Relaxed surfaces of VGe (P213)

Miller indices refer to the conventional cell with roughly a = 4.9 Å. A slab's termination, or an adsorbate's site, needn't be the most stable one. Unless it was free, the lattice is the bulk crystal's, which may come from another functional.

A (100) slab (12 Ge and 12 V atoms), relaxed in r2SCAN:
24
Lattice="4.8422 0 0 0 4.8422 0 0 0 27.7523" pbc="T T F"
Ge 1.477 2.004 7.347
V 3.837 2.816 7.617
Ge 4.373 0.338 8.214
V 1.894 4.323 8.369
V 2.977 1.918 9.628
Ge 0.481 2.901 9.846
Ge 2.889 4.419 10.703
V 0.522 0.532 10.764
Ge 1.936 1.98 12.189
V 4.286 3.017 12.154
Ge 4.38 0.51 13.123
V 1.886 4.329 13.212
V 2.956 1.907 14.54
Ge 0.463 2.932 14.629
V 0.557 0.595 15.599
Ge 2.906 4.401 15.563
Ge 1.953 1.998 17.05
V 4.32 2.953 16.988
Ge 4.361 0.48 17.906
V 1.866 4.339 18.124
V 2.948 1.902 19.384
Ge 0.469 2.759 19.538
V 1.005 0.395 20.136
Ge 3.365 4.425 20.405

A (110) slab (12 Ge and 12 V atoms), relaxed in r2SCAN:
24
Lattice="4.8422 0 0 0 6.8479 0 0 0 24.4354" pbc="T T F"
Ge 1.772 0.911 7.207
Ge 2.922 3.093 7.915
V 4.18 0.859 8.08
V 0.488 3.323 8.72
V 2.925 5.478 8.865
Ge 0.46 5.805 9.442
V 1.985 0.977 9.766
Ge 4.432 1.716 10.393
Ge 2.024 3.501 10.668
V 4.396 4.24 11.341
Ge 2.922 6.186 11.42
V 0.558 6.795 12.086
V 2.979 1.765 12.35
Ge 0.501 2.374 13.015
V 1.975 4.32 13.094
Ge 4.445 5.059 13.767
Ge 2.011 6.844 14.043
V 4.406 0.735 14.67
Ge 2.881 2.755 14.993
V 0.504 3.082 15.57
V 2.909 5.237 15.715
V 1.759 0.853 16.355
Ge 0.501 5.467 16.52
Ge 4.193 0.801 17.229

A (201) slab (20 Ge and 20 V atoms), relaxed in r2SCAN:
40
Lattice="4.8422 0 0 0 10.8275 0 0 0 23.8888" pbc="T T F"
Ge 2.918 3.87 7.225
Ge 1.428 1.099 7.415
Ge 4.423 9.741 7.562
V 3.259 6.268 7.739
Ge 0.806 7.122 7.677
V 1.992 9.383 7.678
V 0.491 4.626 7.865
V 3.814 1.685 8.037
V 1.883 2.557 9.465
V 2.906 10.648 9.547
Ge 3.018 8.103 9.571
Ge 1.97 5.19 9.736
Ge 4.341 3.412 9.846
V 0.647 8.919 9.939
V 4.34 6.101 9.962
Ge 0.437 0.642 10.067
Ge 2.868 1.544 11.652
V 1.925 6.84 11.661
V 2.946 4.075 11.783
Ge 2.004 9.564 11.906
Ge 4.425 7.76 11.983
V 0.525 2.422 12.106
Ge 0.447 4.952 12.236
V 4.346 10.484 12.227
Ge 2.858 5.854 13.822
V 1.919 0.395 13.926
V 3.068 8.405 13.95
Ge 1.92 3.084 14.043
Ge 4.391 1.307 14.153
V 0.485 6.676 14.342
Ge 0.597 9.221 14.318
V 4.304 3.94 14.424
V 1.393 4.812 15.852
V 2.912 1.871 16.024
V 0.838 0.229 16.15
V 4.413 7.941 16.211
Ge 3.227 10.202 16.212
Ge 2.002 7.583 16.327
Ge 3.849 5.398 16.474
Ge 0.497 2.627 16.664

A (210) slab (20 Ge and 20 V atoms), relaxed in r2SCAN:
40
Lattice="4.8422 0 0 0 10.8275 0 0 0 26.6355" pbc="T T F"
Ge 1.886 0.103 7.478
V 4.364 10.631 8.335
V 2.783 8.626 8.426
Ge 2.996 1.89 8.813
Ge 0.353 8.229 9.097
Ge 2.042 6.077 9.297
V 0.562 1.765 9.617
V 1.943 10.111 9.964
V 4.35 6.166 10.344
V 2.869 3.868 10.399
Ge 4.398 10.615 10.819
Ge 2.893 8.048 11.053
Ge 0.399 3.857 11.175
Ge 2.023 1.414 11.589
V 0.532 8.387 11.846
V 1.858 5.736 11.967
V 4.386 1.848 12.532
V 2.949 10.031 12.706
Ge 4.365 6.273 12.863
Ge 2.901 3.722 13.097
Ge 0.48 10.354 13.538
Ge 1.944 7.803 13.773
V 0.527 4.045 13.929
V 1.965 1.4 14.104
V 4.279 8.34 14.668
V 2.953 5.688 14.79
Ge 4.444 1.834 15.046
Ge 2.82 10.218 15.46
Ge 0.472 6.028 15.583
Ge 1.977 3.46 15.816
V 0.448 10.208 16.236
V 1.929 7.91 16.292
V 4.364 3.965 16.672
V 2.983 1.483 17.018
Ge 4.463 7.999 17.339
Ge 2.774 5.847 17.539
Ge 0.575 1.358 17.823
V 0.362 5.45 18.21
V 1.943 3.445 18.301
Ge 4.307 3.146 19.157
